Relaxed structures: P-6m2 WC(11-20) on Fm-3m Rh(111)

6 cells of WC(11-20) on 13 of Rh(111), with [1-10-3] along [3-41]; the film is strained by −1.4% and −3.9% in the plane and +1.6% along its normal. The learned potential PET-MAD placed the film on the substrate, for up to three pairs of terminations. DFT then relaxed up to 6 Å on each side of the interface, with the rest of the substrate held and the rest of the film rigid, and the same atoms of each slab alone.

The interface (48 C, 78 Rh and 48 W atoms), relaxed in r2SCAN+rVV10:
174
Lattice="-2.6831 9.2946 0 -6.7078 -6.971 0 0 0 38.4" pbc="T T F"
Rh -6.706 -3.873 7.592
Rh -4.022 -3.873 7.592
Rh -8.047 -1.55 7.592
Rh -5.364 -1.55 7.592
Rh -2.681 -1.55 7.592
Rh -6.706 0.774 7.592
Rh -4.022 0.774 7.592
Rh -1.339 0.774 7.592
Rh -8.047 3.098 7.592
Rh -5.364 3.098 7.592
Rh -2.681 3.098 7.592
Rh -4.022 5.421 7.592
Rh -2.681 7.745 7.592
Rh -6.707 -5.424 9.731
Rh -5.365 -3.1 9.731
Rh -6.707 -0.777 9.731
Rh -4.024 -0.777 9.731
Rh -1.341 -0.777 9.731
Rh -8.049 1.547 9.731
Rh -5.365 1.547 9.731
Rh -2.682 1.547 9.731
Rh -6.707 3.871 9.731
Rh -4.024 3.871 9.731
Rh -1.341 3.87 9.731
Rh -5.365 6.194 9.731
Rh -2.682 6.194 9.731
Rh -5.36 -4.643 11.894
Rh -6.702 -2.319 11.894
Rh -4.019 -2.319 11.894
Rh -8.043 0.005 11.894
Rh -5.36 0.005 11.894
Rh -2.677 0.005 11.894
Rh -9.385 2.328 11.894
Rh -6.702 2.328 11.894
Rh -4.019 2.328 11.894
Rh -1.336 2.328 11.894
Rh -5.36 4.652 11.894
Rh -2.677 4.652 11.894
Rh -4.019 6.976 11.894
Rh -6.693 -3.882 14.079
Rh -4.009 -3.858 14.068
Rh -8.05 -1.554 14.069
Rh -2.679 -1.551 14.109
Rh -5.361 -1.535 14.078
Rh -6.713 0.782 14.084
Rh -4.006 0.771 14.085
Rh -1.338 0.778 14.1
Rh -8.047 3.094 14.09
Rh -5.343 3.102 14.064
Rh -2.677 3.102 14.101
Rh -4.023 5.422 14.096
Rh -2.686 7.745 14.09
Rh -5.363 -3.092 16.221
Rh -6.755 -0.794 16.234
Rh -5.327 1.554 16.215
Rh -6.662 3.894 16.179
Rh -6.695 -5.44 16.305
Rh -4.017 -0.779 16.282
Rh -1.314 -0.775 16.271
Rh -8.088 1.51 16.314
Rh -2.672 1.559 16.296
Rh -4.024 3.849 16.343
Rh -1.325 3.852 16.26
Rh -5.364 6.178 16.333
Rh -2.66 6.171 16.264
Rh -6.679 2.383 18.225
Rh -5.266 -4.618 18.316
Rh -5.415 0.024 18.309
Rh -6.693 -2.334 18.433
Rh -2.665 4.63 18.409
Rh -4.028 6.99 18.403
Rh -2.763 -0.004 18.494
Rh -4.132 -2.295 18.627
Rh -1.34 2.194 18.571
Rh -2.681 9.211 18.763
Rh -3.994 2.366 19.03
Rh -5.391 4.664 18.977
Rh -7.985 -0.015 19.066
W -5.923 -5.011 20.607
C -4.596 -1.727 20.613
W -2.534 -1.532 20.614
C -6.658 0.235 20.61
W -4.54 0.371 20.621
C -1.269 1.857 20.636
C -8.65 2.214 20.643
W -6.54 2.333 20.614
C -3.307 3.704 20.571
W -1.204 3.927 20.592
W -3.249 5.804 20.616
C -5.311 5.659 20.696
C -6.348 -3.469 22.048
W -4.217 -3.27 22.045
W -6.224 -1.34 22.026
W -0.853 0.225 22.019
W -8.235 0.602 22.012
W -2.874 2.157 22.006
W -4.897 4.081 22.034
C -2.989 0.012 22.055
C -5.014 1.929 22.066
C -7.035 3.876 22.052
C -1.661 5.431 22.059
C -3.667 7.375 22.052
W -5.902 -5.02 23.536
C -4.682 -1.74 23.519
W -2.541 -1.532 23.534
C -6.7 0.191 23.513
W -4.557 0.4 23.534
C -1.332 1.745 23.504
C -8.709 2.129 23.512
W -6.574 2.332 23.541
C -3.345 3.677 23.508
W -1.205 3.89 23.526
C -5.351 5.613 23.525
W -3.217 5.824 23.532
C -6.359 -3.482 25.001
W -4.222 -3.277 24.994
W -6.235 -1.34 24.991
C -3.001 0.004 25.003
W -0.869 0.209 24.988
W -8.248 0.595 24.991
C -5.015 1.937 25.004
W -2.881 2.146 24.987
C -7.028 3.874 25.003
W -4.892 4.081 24.992
C -1.663 5.425 25.001
C -3.673 7.362 25.003
W -5.901 -5.022 26.476
C -4.684 -1.743 26.475
W -2.547 -1.537 26.476
C -6.697 0.193 26.475
W -4.559 0.4 26.476
C -1.33 1.742 26.475
C -8.709 2.13 26.475
W -6.572 2.336 26.476
C -3.343 3.679 26.475
W -1.205 3.885 26.476
C -5.355 5.615 26.475
W -3.218 5.822 26.476
C -6.359 -3.483 27.942
W -4.223 -3.277 27.944
W -6.235 -1.341 27.944
C -3.005 0.002 27.942
W -0.869 0.208 27.944
W -8.247 0.596 27.944
C -5.017 1.938 27.942
W -2.881 2.145 27.944
C -7.029 3.875 27.942
W -4.893 4.081 27.944
C -1.663 5.424 27.942
C -3.676 7.36 27.942
W -5.896 -5.014 29.448
C -4.681 -1.739 29.436
W -2.542 -1.528 29.448
C -6.693 0.197 29.436
W -4.554 0.408 29.448
C -1.327 1.747 29.436
C -8.706 2.134 29.436
W -6.566 2.344 29.448
C -3.339 3.683 29.436
W -1.2 3.893 29.448
C -5.352 5.619 29.436
W -3.212 5.83 29.448
C -6.287 -3.411 30.756
W -4.271 -3.325 30.825
W -6.283 -1.389 30.825
C -2.934 0.075 30.756
W -0.917 0.16 30.825
W -8.296 0.547 30.825
C -4.946 2.011 30.756
W -2.93 2.096 30.825
C -6.958 3.948 30.756
W -4.942 4.033 30.825
C -1.592 5.497 30.756
C -3.604 7.433 30.756

The strained slab of P-6m2 WC(11-20) alone (48 C and 48 W atoms), relaxed in r2SCAN+rVV10:
96
Lattice="-2.6831 9.2946 0 -6.7078 -6.971 0 0 0 24" pbc="T T F"
W -5.923 -5.139 6.913
C -4.594 -1.748 6.942
W -2.569 -1.653 6.913
C -6.607 0.189 6.942
W -4.581 0.283 6.913
C -1.24 1.738 6.942
C -8.619 2.125 6.942
W -6.594 2.219 6.913
C -3.253 3.674 6.942
W -1.227 3.769 6.913
C -5.265 5.611 6.942
W -3.24 5.705 6.913
C -6.328 -3.552 8.316
W -4.197 -3.347 8.306
W -6.21 -1.411 8.306
C -2.974 -0.067 8.316
W -0.844 0.138 8.306
W -8.222 0.525 8.306
C -4.986 1.87 8.316
W -2.856 2.075 8.306
C -6.998 3.806 8.316
W -4.868 4.011 8.306
C -1.632 5.355 8.316
C -3.644 7.291 8.316
W -5.878 -5.096 9.796
C -4.661 -1.817 9.792
W -2.524 -1.611 9.796
C -6.673 0.12 9.793
W -4.537 0.326 9.796
C -1.307 1.669 9.792
C -8.686 2.056 9.792
W -6.549 2.262 9.796
C -3.32 3.605 9.792
W -1.183 3.811 9.796
C -5.332 5.541 9.793
W -3.195 5.748 9.796
C -6.338 -3.562 11.269
W -4.205 -3.357 11.261
W -6.217 -1.42 11.261
C -2.985 -0.077 11.269
W -0.851 0.129 11.261
W -8.229 0.516 11.261
C -4.997 1.859 11.269
W -2.863 2.065 11.261
C -7.009 3.796 11.269
W -4.875 4.002 11.261
C -1.643 5.345 11.269
C -3.655 7.281 11.269
W -5.881 -5.1 12.743
C -4.665 -1.821 12.742
W -2.527 -1.615 12.743
C -6.677 0.115 12.742
W -4.54 0.322 12.743
C -1.311 1.664 12.742
C -8.689 2.052 12.742
W -6.552 2.258 12.743
C -3.323 3.601 12.742
W -1.186 3.807 12.743
C -5.335 5.537 12.742
W -3.198 5.744 12.743
C -6.339 -3.561 14.209
W -4.203 -3.355 14.21
W -6.215 -1.419 14.21
C -2.985 -0.076 14.209
W -0.849 0.13 14.21
W -8.228 0.518 14.21
C -4.998 1.86 14.209
W -2.861 2.067 14.21
C -7.01 3.797 14.209
W -4.874 4.003 14.21
C -1.644 5.346 14.209
C -3.656 7.282 14.209
W -5.876 -5.092 15.715
C -4.661 -1.817 15.703
W -2.522 -1.606 15.715
C -6.673 0.119 15.703
W -4.534 0.33 15.715
C -1.307 1.669 15.703
C -8.686 2.056 15.703
W -6.547 2.266 15.715
C -3.32 3.605 15.703
W -1.181 3.816 15.715
C -5.332 5.541 15.703
W -3.193 5.752 15.715
C -6.268 -3.489 17.022
C -2.914 -0.003 17.022
C -4.926 1.933 17.022
C -6.939 3.869 17.022
C -1.572 5.419 17.022
C -3.585 7.355 17.022
W -4.252 -3.404 17.092
W -6.264 -1.467 17.092
W -0.898 0.082 17.092
W -8.276 0.469 17.092
W -2.91 2.018 17.092
W -4.922 3.955 17.092
